Relaxed structures from a DFT study of B on Al's site next to Si on Al's site in AlN (P63mc)

They can include metastable forms and reference structures, such as a clean host or a free molecule. Learned potentials proposed many of the starting structures, and made any amorphous part.

A periodic cell (Al148BN150Si, charge +1), relaxed in HSE06:
300
Lattice="15.5237 0 0 -7.7618 13.4439 0 0 0 14.9044" pbc="T T T"
Al 9.346 1.698 0.02
Al 0.018 1.803 0.004
Al 3.105 1.799 -0.001
Al 6.2 1.777 0.003
Al 12.453 1.777 0.018
Al -1.556 4.473 -0.001
Al 7.772 4.461 0
Al 10.862 4.461 0.004
Al 9.309 7.167 0.001
Al -4.667 9.857 0.001
Al 4.6 9.911 0.018
Al 7.748 9.864 0.006
Al -6.216 12.55 -0.001
Al -3.118 12.563 0.005
Al 6.208 12.582 0.016
B 3.417 12.733 0.152
N 3.171 12.588 1.671
N 0 12.551 1.771
N 0.012 1.799 1.9
N 3.111 1.795 1.896
N 6.214 1.788 1.89
N 9.319 1.776 1.895
N 12.439 1.802 1.902
N -1.55 4.484 1.896
N 1.557 4.486 1.896
N 4.663 4.482 1.894
N 7.767 4.475 1.894
N 10.868 4.476 1.898
N -3.106 7.17 1.894
N 0.001 7.173 1.894
N 3.106 7.176 1.891
N 6.21 7.176 1.894
N 9.314 7.169 1.898
N -4.658 9.859 1.897
N -1.551 9.862 1.886
N 1.557 9.865 1.876
N 4.653 9.87 1.899
N 7.762 9.863 1.9
N -3.101 12.55 1.894
N -6.204 12.55 1.895
N 6.227 12.56 1.901
Al 1.599 11.667 2.36
Al 1.56 0.899 2.488
Al 4.655 0.899 2.488
Al 7.76 0.904 2.47
Al 10.888 0.909 2.455
Al 13.991 0.907 2.496
Al 0.006 3.592 2.487
Al 3.108 3.589 2.484
Al 6.212 3.587 2.484
Al 9.317 3.583 2.482
Al 12.426 3.594 2.491
Al -1.551 6.277 2.483
Al 1.555 6.278 2.482
Al 4.658 6.277 2.481
Al 7.761 6.273 2.482
Al 10.865 6.273 2.484
Al -3.107 8.961 2.481
Al 0.004 8.965 2.474
Al 3.104 8.963 2.477
Al 6.21 8.965 2.483
Al 9.313 8.961 2.487
Al -4.658 11.65 2.486
Al -1.559 11.644 2.466
Al 4.68 11.658 2.452
Al 7.773 11.652 2.49
N 10.875 0.886 4.347
N 1.572 11.679 4.283
N 4.649 11.665 4.347
N 1.556 0.897 4.385
N 4.661 0.897 4.38
N 7.764 0.887 4.355
N 13.978 0.9 4.386
N 0.002 3.588 4.384
N 3.108 3.587 4.382
N 6.213 3.582 4.38
N 9.316 3.579 4.377
N 12.42 3.586 4.385
N -1.551 6.277 4.381
N 1.555 6.278 4.379
N 4.658 6.276 4.38
N 7.761 6.272 4.381
N 10.866 6.272 4.382
N -3.102 8.965 4.377
N 0.004 8.97 4.368
N 3.106 8.968 4.37
N 6.209 8.967 4.379
N 9.314 8.963 4.384
N -4.652 11.653 4.381
N -1.535 11.659 4.355
N 7.763 11.653 4.384
Al 1.557 9.876 4.931
Al 0.017 12.546 4.949
Al 0.006 1.797 4.975
Al 3.108 1.795 4.971
Al 6.213 1.791 4.966
Al 9.32 1.786 4.953
Al 12.423 1.793 4.965
Al -1.55 4.484 4.972
Al 1.555 4.486 4.969
Al 4.66 4.484 4.969
Al 7.764 4.48 4.97
Al 10.867 4.481 4.972
Al -3.105 7.171 4.968
Al 0.003 7.175 4.964
Al 3.106 7.175 4.967
Al 6.21 7.173 4.969
Al 9.313 7.169 4.97
Al -4.657 9.859 4.969
Al -1.549 9.86 4.958
Al 4.656 9.866 4.956
Al 7.762 9.86 4.972
Al -6.207 12.549 4.974
Al -3.098 12.549 4.963
Al 3.107 12.552 4.96
Al 6.21 12.551 4.964
N 1.553 9.87 6.837
N 0.006 12.545 6.846
N -0.001 1.792 6.873
N 3.108 1.793 6.869
N 6.216 1.789 6.864
N 9.317 1.787 6.852
N 12.415 1.789 6.864
N -1.554 4.481 6.87
N 1.554 4.484 6.867
N 4.66 4.483 6.867
N 7.765 4.478 6.87
N 10.865 4.477 6.871
N -3.107 7.17 6.866
N 0 7.174 6.863
N 3.105 7.177 6.865
N 6.209 7.173 6.869
N 9.313 7.169 6.869
N -4.658 9.859 6.867
N -1.553 9.861 6.855
N 4.656 9.867 6.855
N 7.759 9.86 6.871
N -6.211 12.547 6.871
N -3.102 12.547 6.86
N 3.102 12.547 6.852
N 6.205 12.548 6.863
Al 7.768 0.895 7.449
Al 0.002 8.968 7.441
Al 3.103 8.971 7.445
Al 1.553 11.649 7.447
Al -1.551 11.65 7.443
Al 1.553 0.897 7.455
Al 4.66 0.895 7.451
Al 10.866 0.894 7.454
Al 13.969 0.895 7.457
Al 0.001 3.587 7.454
Al 3.106 3.587 7.453
Al 6.211 3.584 7.454
Al 9.315 3.578 7.457
Al 12.418 3.581 7.457
Al -1.553 6.275 7.452
Al 1.553 6.278 7.45
Al 4.657 6.277 7.454
Al 7.76 6.273 7.456
Al 10.865 6.272 7.454
Al -3.105 8.963 7.45
Al 6.204 8.966 7.456
Al 9.312 8.962 7.454
Al -4.657 11.651 7.452
Al 4.655 11.653 7.453
Al 7.757 11.653 7.457
N 1.552 6.277 9.349
N -0.002 8.965 9.344
N -1.557 11.65 9.342
N 1.546 11.647 9.337
N 1.552 0.896 9.354
N 4.66 0.894 9.353
N 7.767 0.895 9.352
N 10.863 0.889 9.353
N 13.965 0.893 9.362
N -0.001 3.585 9.353
N 3.106 3.586 9.352
N 6.21 3.581 9.356
N 9.313 3.57 9.363
N 12.416 3.575 9.36
N -1.556 6.271 9.351
N 4.656 6.276 9.354
N 7.758 6.271 9.357
N 10.863 6.268 9.354
N -3.107 8.962 9.351
N 3.102 8.971 9.352
N 6.198 8.969 9.36
N 9.308 8.962 9.353
N -4.661 11.652 9.353
N 4.649 11.655 9.351
N 7.751 11.655 9.36
Al -0.001 1.793 9.936
Al 3.104 1.794 9.934
Al 6.212 1.79 9.936
Al -1.555 4.478 9.937
Al 1.552 4.483 9.934
Al 4.657 4.483 9.937
Al 7.763 4.478 9.941
Al 10.864 4.476 9.941
Al -3.108 7.167 9.936
Al -0.003 7.17 9.931
Al 3.103 7.175 9.934
Al 6.206 7.174 9.941
Al 9.311 7.169 9.938
Al -4.662 9.857 9.935
Al -1.555 9.858 9.932
Al 1.546 9.861 9.94
Al 7.756 9.859 9.939
Al -6.215 12.548 9.938
Al -3.107 12.545 9.934
Al -0.003 12.542 9.92
Al 3.092 12.539 9.934
Al 9.321 1.78 9.956
Al 12.411 1.783 9.95
Al 4.65 9.871 9.953
Al 6.197 12.545 9.951
N -0.002 1.792 11.835
N 3.106 1.793 11.833
N 6.219 1.784 11.845
N -1.56 4.472 11.837
N 1.553 4.483 11.833
N 4.662 4.482 11.838
N 7.769 4.472 11.844
N 10.861 4.47 11.842
N -3.111 7.167 11.836
N -0.007 7.167 11.83
N 3.103 7.179 11.835
N 6.206 7.18 11.844
N 9.31 7.168 11.837
N -4.665 9.857 11.834
N -1.56 9.863 11.841
N 1.54 9.862 11.84
N 7.753 9.861 11.839
N -6.22 12.546 11.84
N -3.107 12.543 11.842
N -0.012 12.542 11.81
N 3.068 12.528 11.827
N 9.329 1.758 11.883
N 12.4 1.77 11.863
N 4.644 9.892 11.87
N 6.18 12.544 11.864
Al 1.552 0.897 12.418
Al 4.653 0.895 12.415
Al 7.758 0.866 12.404
Al 13.976 0.899 12.426
Al 0.001 3.587 12.419
Al 3.105 3.587 12.418
Al 6.212 3.582 12.419
Al 9.318 3.565 12.429
Al 12.413 3.573 12.421
Al -1.558 6.268 12.417
Al 1.55 6.276 12.416
Al 4.654 6.278 12.42
Al 7.759 6.272 12.421
Al 10.861 6.267 12.42
Al -3.114 8.96 12.416
Al -0.008 8.956 12.418
Al 3.092 8.97 12.421
Al 6.196 8.977 12.429
Al 9.305 8.961 12.419
Al -4.666 11.648 12.416
Al -1.549 11.655 12.401
Al 1.523 11.652 12.449
Al 7.748 11.651 12.421
Al 10.877 0.83 12.46
Al 4.603 11.687 12.458
N 7.761 0.77 14.344
N 1.558 0.896 14.317
N 4.657 0.896 14.314
N 13.993 0.908 14.322
N 9.324 3.505 14.331
N 0.003 3.59 14.318
N 3.109 3.588 14.316
N 6.222 3.561 14.318
N 12.407 3.554 14.321
N -1.563 6.263 14.316
N 1.552 6.279 14.314
N 4.654 6.28 14.317
N 7.756 6.265 14.321
N 10.858 6.258 14.32
N -0.017 8.946 14.313
N -3.107 8.973 14.316
N 3.082 8.992 14.316
N 6.169 9.008 14.329
N 9.301 8.963 14.32
N -4.654 11.651 14.317
N -1.495 11.706 14.346
N 1.377 11.66 14.328
N 7.733 11.657 14.322
N 10.927 0.678 14.421
N 4.485 11.811 14.42
Al 1.557 4.488 14.902
Al 4.663 4.483 14.901
Al -3.11 7.166 14.901
Al -0.007 7.159 14.901
Al 3.099 7.184 14.899
Al 6.2 7.187 14.902
Al -1.547 9.848 14.901
Al 1.52 9.877 14.886
Si 0.001 12.517 14.887

A periodic cell (Al148BN150Si, net moment 1 μB), relaxed in HSE06:
300
Lattice="15.5237 0 0 -7.7618 13.4439 0 0 0 14.9044" pbc="T T T"
Al 9.357 1.681 0.01
Al 12.456 1.709 0.043
Al 0.026 1.809 0.001
Al 3.106 1.802 0.001
Al 6.201 1.774 0.002
Al 10.87 4.443 0.004
Al -1.561 4.46 0.001
Al 1.559 4.491 0
Al 7.775 4.458 0
Al -0.013 7.149 -0.001
Al 9.308 7.165 0.001
Al -4.673 9.858 0.002
Al 4.597 9.928 0.008
Al 7.738 9.879 0.006
Al -6.231 12.553 0.001
Al -3.138 12.565 0.008
Al 6.155 12.617 0.042
B 3.709 12.893 0.24
N 3.196 12.599 1.717
N -0.01 12.551 1.766
N 0.016 1.803 1.902
N 3.113 1.799 1.899
N 6.214 1.789 1.892
N 9.325 1.772 1.895
N 12.448 1.823 1.935
N -1.544 4.489 1.901
N 1.561 4.488 1.899
N 4.665 4.484 1.895
N 7.769 4.475 1.896
N 10.868 4.478 1.901
N -3.106 7.17 1.896
N 0.001 7.172 1.897
N 3.108 7.177 1.893
N 6.211 7.176 1.896
N 9.314 7.169 1.899
N -4.659 9.86 1.899
N -1.554 9.861 1.885
N 1.555 9.861 1.873
N 4.656 9.877 1.9
N 7.765 9.862 1.903
N -6.198 12.553 1.901
N -3.105 12.552 1.898
N 6.251 12.558 1.935
Al 1.616 11.678 2.329
Al 1.56 0.901 2.488
Al 4.657 0.901 2.488
Al 7.766 0.9 2.462
Al 10.904 0.905 2.465
Al 13.99 0.907 2.502
Al 0.007 3.593 2.487
Al 3.11 3.592 2.485
Al 6.214 3.587 2.482
Al 9.321 3.576 2.477
Al 12.429 3.602 2.496
Al -1.55 6.278 2.484
Al 1.557 6.281 2.482
Al 4.659 6.28 2.48
Al 7.762 6.273 2.481
Al 10.865 6.271 2.483
Al -3.107 8.961 2.479
Al 0.006 8.968 2.47
Al 3.107 8.972 2.47
Al 6.208 8.971 2.479
Al 9.312 8.961 2.485
Al -1.558 11.645 2.462
Al -4.657 11.651 2.487
Al 4.686 11.673 2.464
Al 7.781 11.651 2.496
N 1.573 11.679 4.275
N 1.56 0.899 4.387
N 4.662 0.898 4.381
N 7.765 0.888 4.352
N 10.876 0.894 4.362
N 13.984 0.904 4.396
N 0.005 3.591 4.387
N 3.11 3.589 4.383
N 6.214 3.583 4.379
N 9.317 3.581 4.376
N 12.423 3.596 4.394
N -1.55 6.28 4.383
N 1.556 6.28 4.38
N 4.659 6.277 4.38
N 7.762 6.272 4.381
N 10.867 6.275 4.383
N -3.102 8.966 4.377
N 0.004 8.971 4.366
N 3.108 8.969 4.368
N 6.211 8.966 4.379
N 9.316 8.962 4.384
N -4.649 11.652 4.384
N -1.536 11.659 4.353
N 4.657 11.662 4.364
N 7.774 11.65 4.394
Al 1.559 9.882 4.922
Al 0.022 12.545 4.941
Al 0.009 1.799 4.976
Al 3.11 1.797 4.971
Al 6.216 1.791 4.962
Al 9.321 1.787 4.952
Al 12.426 1.797 4.963
Al -1.548 4.488 4.974
Al 1.557 4.488 4.968
Al 4.662 4.485 4.968
Al 7.766 4.48 4.968
Al 10.867 4.482 4.972
Al -3.104 7.172 4.968
Al 0.004 7.178 4.963
Al 3.107 7.179 4.963
Al 6.211 7.174 4.967
Al 9.315 7.17 4.97
Al -4.656 9.859 4.969
Al -1.547 9.862 4.955
Al 4.659 9.866 4.955
Al 7.764 9.859 4.973
Al -6.203 12.55 4.975
Al -3.096 12.549 4.961
Al 3.109 12.552 4.951
Al 6.216 12.551 4.963
N 1.553 9.87 6.831
N 0.006 12.546 6.841
N 3.101 12.547 6.847
N 0.003 1.795 6.873
N 3.11 1.795 6.868
N 6.216 1.791 6.86
N 9.316 1.789 6.852
N 12.417 1.792 6.863
N -1.552 4.483 6.871
N 1.556 4.486 6.866
N 4.662 4.484 6.867
N 7.765 4.48 6.868
N 10.864 4.48 6.871
N -3.106 7.171 6.867
N 0 7.175 6.862
N 3.106 7.176 6.863
N 6.211 7.173 6.867
N 9.314 7.169 6.87
N -4.658 9.859 6.868
N -1.553 9.861 6.853
N 4.657 9.864 6.855
N 7.761 9.859 6.871
N -6.207 12.549 6.872
N -3.101 12.547 6.859
N 6.208 12.548 6.863
Al 7.768 0.894 7.444
Al 10.866 0.893 7.448
Al 1.554 6.279 7.449
Al 0.004 8.97 7.439
Al 3.103 8.972 7.442
Al -1.55 11.651 7.44
Al 1.555 11.65 7.442
Al 4.655 11.654 7.447
Al 1.556 0.897 7.455
Al 4.662 0.896 7.45
Al 13.97 0.896 7.453
Al 0.002 3.589 7.454
Al 3.108 3.589 7.453
Al 6.212 3.584 7.453
Al 9.315 3.579 7.456
Al 12.419 3.582 7.455
Al -1.552 6.276 7.453
Al 4.658 6.278 7.453
Al 7.761 6.274 7.456
Al 10.865 6.272 7.457
Al -3.104 8.963 7.451
Al 6.205 8.967 7.455
Al 9.312 8.962 7.456
Al -4.656 11.652 7.453
Al 7.759 11.653 7.455
N 7.765 0.895 9.344
N 10.862 0.888 9.346
N 0 3.589 9.35
N 1.552 6.278 9.347
N -0.004 8.964 9.341
N 3.101 8.97 9.345
N -1.559 11.649 9.338
N 1.544 11.646 9.331
N 4.647 11.655 9.344
N 1.555 0.896 9.35
N 4.66 0.895 9.351
N 13.968 0.895 9.354
N 3.106 3.587 9.351
N 6.211 3.582 9.354
N 9.314 3.573 9.36
N 12.416 3.576 9.355
N -1.556 6.271 9.351
N 4.656 6.277 9.352
N 7.758 6.271 9.356
N 10.863 6.268 9.356
N -3.108 8.961 9.352
N 6.201 8.968 9.357
N 9.308 8.962 9.355
N -4.662 11.652 9.353
N 7.753 11.654 9.355
Al 0 1.794 9.93
Al 3.105 1.794 9.934
Al 6.213 1.789 9.936
Al 12.41 1.782 9.947
Al -1.557 4.476 9.94
Al 1.552 4.485 9.935
Al 4.658 4.484 9.937
Al 7.765 4.477 9.942
Al 10.867 4.473 9.945
Al -3.108 7.167 9.939
Al -0.003 7.17 9.932
Al 3.103 7.177 9.934
Al 6.207 7.175 9.942
Al 9.311 7.169 9.942
Al -4.663 9.858 9.938
Al -1.555 9.859 9.934
Al 1.547 9.861 9.939
Al 4.649 9.871 9.948
Al 7.755 9.863 9.944
Al -6.218 12.548 9.94
Al -3.108 12.545 9.935
Al -0.004 12.542 9.918
Al 3.091 12.539 9.939
Al 6.195 12.546 9.948
Al 9.32 1.779 9.952
N 0.006 1.797 11.822
N 3.107 1.795 11.832
N 6.216 1.785 11.843
N 12.4 1.767 11.847
N -1.562 4.468 11.839
N 1.554 4.485 11.832
N 4.662 4.483 11.837
N 7.769 4.473 11.844
N 10.864 4.466 11.845
N -3.112 7.165 11.838
N -0.009 7.164 11.829
N 3.103 7.177 11.834
N 6.208 7.179 11.843
N 9.311 7.167 11.84
N -4.667 9.857 11.836
N -1.563 9.863 11.842
N 1.538 9.855 11.831
N 7.752 9.865 11.843
N -6.224 12.548 11.84
N -3.113 12.544 11.839
N -0.022 12.545 11.799
N 3.063 12.524 11.826
N 6.179 12.545 11.848
N 9.321 1.762 11.867
N 4.645 9.883 11.855
Al 1.55 0.899 12.419
Al 4.652 0.895 12.417
Al 7.76 0.864 12.404
Al 13.98 0.901 12.418
Al 0.001 3.585 12.42
Al 3.105 3.589 12.419
Al 6.212 3.581 12.42
Al 9.318 3.56 12.431
Al 12.414 3.558 12.437
Al -1.559 6.263 12.421
Al 1.549 6.278 12.417
Al 4.654 6.28 12.421
Al 7.758 6.271 12.424
Al 10.861 6.262 12.425
Al -3.116 8.959 12.419
Al -0.008 8.955 12.422
Al 3.093 8.974 12.422
Al 6.194 8.978 12.431
Al 9.301 8.963 12.424
Al -4.672 11.65 12.42
Al -1.553 11.656 12.406
Al 7.736 11.66 12.437
Al 10.871 0.83 12.47
Al 1.513 11.648 12.458
Al 4.603 11.682 12.468
N 7.745 0.765 14.343
N 1.568 0.901 14.318
N 4.652 0.899 14.315
N 14.033 0.93 14.293
N 9.319 3.503 14.331
N 12.415 3.535 14.334
N 0.012 3.597 14.318
N 3.112 3.591 14.317
N 6.221 3.561 14.319
N -1.567 6.254 14.318
N 1.553 6.278 14.315
N 4.655 6.28 14.318
N 7.755 6.263 14.323
N 10.856 6.251 14.323
N -0.034 8.923 14.314
N -3.116 8.968 14.318
N 3.076 8.986 14.316
N 6.169 9.002 14.329
N 9.295 8.964 14.323
N 1.263 11.595 14.292
N -4.668 11.651 14.319
N -1.54 11.706 14.348
N 7.723 11.672 14.334
N 10.914 0.727 14.386
N 4.534 11.769 14.385
Al 4.666 4.484 14.901
Al -3.113 7.16 14.901
Al 3.099 7.187 14.899
Al 6.2 7.19 14.902
Al -1.553 9.848 14.897
Al 1.505 9.869 14.88
Si -0.027 12.504 14.878

A periodic cell (Al148BN150Si, charge -1), relaxed in HSE06:
300
Lattice="15.5237 0 0 -7.7618 13.4439 0 0 0 14.9044" pbc="T T T"
Al 9.357 1.679 0.002
Al 3.11 1.803 0.003
Al 6.2 1.773 0.004
Al -1.571 4.438 0.003
Al 10.881 4.421 0.004
Al 1.562 4.494 0.002
Al 4.667 4.485 -0.001
Al 7.776 4.458 0.001
Al -0.016 7.143 -0.001
Al -3.114 7.155 -0.001
Al 6.201 7.191 -0.001
Al 9.307 7.165 0.002
Al -4.68 9.86 0.003
Al 4.594 9.931 -0.001
Al 7.724 9.899 0.006
Al -6.255 12.556 0.002
Al -3.146 12.566 0.009
Al 12.462 1.569 0.081
Al 6.037 12.693 0.081
B 3.86 12.98 0.268
N 3.188 12.596 1.747
N -0.015 12.551 1.766
N 0.019 1.805 1.903
N 3.115 1.801 1.903
N 6.214 1.791 1.895
N 9.325 1.774 1.895
N -1.54 4.495 1.906
N 1.563 4.49 1.902
N 4.666 4.485 1.897
N 7.768 4.476 1.899
N 10.866 4.483 1.905
N -3.106 7.171 1.898
N 0.002 7.173 1.899
N 3.109 7.176 1.896
N 6.212 7.176 1.898
N 9.314 7.169 1.9
N -4.658 9.86 1.901
N -1.555 9.861 1.887
N 1.553 9.859 1.874
N 4.657 9.877 1.9
N 7.768 9.858 1.907
N -6.191 12.554 1.905
N -3.105 12.553 1.9
N 12.452 1.846 1.982
N 6.273 12.55 1.982
Al 1.624 11.683 2.322
Al 1.558 0.901 2.487
Al 4.658 0.901 2.488
Al 7.771 0.9 2.458
Al 10.914 0.897 2.462
Al 13.985 0.904 2.508
Al 0.006 3.592 2.486
Al 3.111 3.593 2.485
Al 6.216 3.587 2.482
Al 9.324 3.573 2.475
Al 12.43 3.611 2.5
Al -1.548 6.279 2.483
Al 1.557 6.282 2.482
Al 4.66 6.281 2.48
Al 7.762 6.274 2.481
Al 10.864 6.272 2.481
Al -3.108 8.961 2.48
Al 0.008 8.97 2.468
Al 3.109 8.977 2.466
Al 6.206 8.976 2.476
Al 9.311 8.96 2.484
Al -1.557 11.647 2.461
Al 7.79 11.648 2.5
Al -4.656 11.652 2.487
Al 4.683 11.687 2.46
N 1.568 11.677 4.278
N 1.563 0.9 4.389
N 4.663 0.899 4.382
N 7.764 0.888 4.352
N 10.873 0.898 4.37
N 13.989 0.908 4.408
N 0.007 3.594 4.388
N 3.112 3.59 4.384
N 6.214 3.584 4.381
N 9.316 3.584 4.377
N 12.423 3.609 4.404
N -1.548 6.285 4.384
N 1.556 6.282 4.381
N 4.66 6.277 4.381
N 7.763 6.273 4.382
N 10.867 6.278 4.384
N -3.102 8.967 4.379
N 0.003 8.972 4.367
N 3.108 8.968 4.367
N 6.213 8.965 4.38
N 9.319 8.96 4.386
N 7.785 11.645 4.404
N -4.645 11.652 4.385
N -1.536 11.659 4.354
N 4.659 11.658 4.371
Al 9.322 1.788 4.949
Al 1.559 9.884 4.919
Al 0.023 12.544 4.939
Al 3.109 12.553 4.941
Al 0.011 1.801 4.976
Al 3.111 1.797 4.97
Al 6.217 1.791 4.961
Al 12.426 1.803 4.953
Al -1.547 4.492 4.974
Al 1.558 4.49 4.967
Al 4.663 4.486 4.969
Al 7.768 4.481 4.967
Al 10.867 4.486 4.973
Al -3.104 7.173 4.969
Al 0.004 7.181 4.963
Al 3.108 7.181 4.962
Al 6.212 7.176 4.966
Al 9.316 7.171 4.971
Al -4.655 9.859 4.97
Al -1.547 9.863 4.955
Al 4.66 9.868 4.952
Al 7.766 9.857 4.973
Al -6.199 12.55 4.976
Al -3.094 12.549 4.961
Al 6.22 12.549 4.952
N 9.313 1.792 6.85
N 1.552 9.869 6.83
N 0.004 12.546 6.84
N 3.1 12.547 6.841
N 0.008 1.799 6.873
N 3.112 1.796 6.867
N 6.215 1.792 6.859
N 12.418 1.795 6.857
N -1.549 4.487 6.87
N 1.558 4.488 6.865
N 4.662 4.485 6.867
N 7.764 4.481 6.868
N 10.863 4.483 6.871
N -3.106 7.172 6.869
N 0 7.176 6.863
N 3.107 7.176 6.862
N 6.211 7.172 6.867
N 9.314 7.17 6.872
N -4.657 9.859 6.87
N -1.554 9.862 6.854
N 4.658 9.861 6.854
N 7.762 9.856 6.872
N -6.203 12.55 6.872
N -3.101 12.548 6.86
N 6.211 12.548 6.856
Al 7.768 0.895 7.442
Al 10.867 0.894 7.438
Al 13.97 0.897 7.443
Al 12.419 3.584 7.45
Al 1.554 6.281 7.45
Al 0.004 8.971 7.44
Al 3.103 8.973 7.439
Al -1.549 11.652 7.442
Al 1.555 11.651 7.438
Al 4.656 11.655 7.437
Al 7.759 11.654 7.45
Al 1.558 0.897 7.453
Al 4.662 0.896 7.451
Al 0.003 3.592 7.452
Al 3.108 3.589 7.453
Al 6.213 3.585 7.453
Al 9.316 3.58 7.455
Al -1.552 6.277 7.456
Al 4.658 6.28 7.453
Al 7.761 6.274 7.457
Al 10.865 6.272 7.46
Al -3.104 8.964 7.454
Al 6.206 8.967 7.454
Al 9.311 8.963 7.46
Al -4.656 11.653 7.456
N 1.559 0.895 9.345
N 7.762 0.895 9.339
N 10.86 0.889 9.333
N 13.97 0.897 9.341
N 0.001 3.594 9.344
N 3.107 3.588 9.35
N 12.416 3.579 9.347
N 1.552 6.279 9.347
N -0.005 8.964 9.342
N 3.099 8.969 9.34
N -1.56 11.649 9.339
N 1.542 11.646 9.325
N 4.647 11.653 9.331
N 7.754 11.654 9.347
N 4.66 0.895 9.351
N 6.211 3.583 9.353
N 9.314 3.576 9.356
N -1.557 6.271 9.354
N 4.657 6.277 9.351
N 7.759 6.272 9.357
N 10.863 6.268 9.36
N -3.109 8.961 9.355
N 6.203 8.967 9.353
N 9.308 8.962 9.359
N -4.662 11.652 9.356
Al 0.002 1.796 9.918
Al 3.104 1.794 9.936
Al 6.214 1.789 9.938
Al 9.32 1.78 9.946
Al 12.41 1.781 9.94
Al -1.559 4.473 9.944
Al 1.551 4.485 9.936
Al 4.659 4.484 9.938
Al 7.766 4.477 9.944
Al 10.869 4.47 9.95
Al -3.109 7.166 9.944
Al -0.004 7.17 9.936
Al 3.103 7.179 9.935
Al 6.207 7.177 9.943
Al 9.311 7.169 9.947
Al -4.664 9.859 9.943
Al -1.555 9.859 9.938
Al 1.547 9.863 9.94
Al 4.649 9.871 9.943
Al 7.753 9.868 9.949
Al -6.223 12.548 9.944
Al -3.109 12.545 9.939
Al -0.003 12.543 9.918
Al 3.091 12.54 9.933
Al 6.194 12.547 9.94
N 0.019 1.806 11.798
N 3.109 1.796 11.831
N 6.214 1.785 11.843
N 12.4 1.764 11.828
N -1.564 4.463 11.841
N 1.556 4.487 11.831
N 4.663 4.483 11.837
N 7.767 4.475 11.843
N 10.867 4.462 11.849
N -3.113 7.164 11.842
N -0.011 7.162 11.831
N 3.102 7.176 11.832
N 6.208 7.178 11.842
N 9.311 7.168 11.844
N -4.669 9.858 11.84
N -1.564 9.862 11.844
N 1.538 9.854 11.83
N 4.645 9.873 11.839
N 7.749 9.87 11.846
N -6.231 12.549 11.843
N -3.116 12.543 11.842
N -0.024 12.545 11.798
N 3.06 12.524 11.81
N 6.175 12.547 11.829
N 9.312 1.768 11.851
Al 1.548 0.902 12.421
Al 4.652 0.896 12.42
Al 7.762 0.865 12.406
Al 13.989 0.907 12.4
Al 0.002 3.583 12.422
Al 3.105 3.589 12.42
Al 6.213 3.581 12.421
Al 9.318 3.558 12.433
Al -1.562 6.256 12.427
Al 1.549 6.278 12.42
Al 4.654 6.281 12.422
Al 7.758 6.272 12.427
Al 10.861 6.256 12.431
Al -3.118 8.958 12.424
Al -0.008 8.956 12.426
Al 3.094 8.976 12.423
Al 6.191 8.98 12.433
Al 9.296 8.967 12.43
Al -4.68 11.652 12.425
Al -1.553 11.657 12.411
Al 10.864 0.833 12.469
Al 12.415 3.537 12.462
Al 1.52 11.653 12.463
Al 4.6 11.676 12.468
Al 7.717 11.671 12.461
N 14.095 0.966 14.241
N 10.857 0.743 14.344
N 7.73 0.765 14.343
N 1.583 0.906 14.318
N 4.652 0.9 14.317
N 9.31 3.509 14.33
N 0.023 3.609 14.319
N 3.115 3.593 14.319
N 6.22 3.562 14.32
N -1.57 6.246 14.322
N 10.855 6.245 14.328
N 1.553 6.278 14.317
N 4.655 6.278 14.319
N 7.754 6.263 14.325
N -0.039 8.916 14.316
N -3.12 8.966 14.322
N 3.07 8.972 14.316
N 6.169 8.992 14.329
N 9.288 8.966 14.328
N 1.237 11.581 14.287
N -4.677 11.653 14.323
N -1.552 11.705 14.35
N 4.518 11.712 14.344
N 12.417 3.504 14.351
N 7.697 11.69 14.351
Al 0.04 1.818 14.899
Al 3.098 7.186 14.901
Al -1.555 9.847 14.897
Al 1.506 9.867 14.88
Si -0.034 12.504 14.878
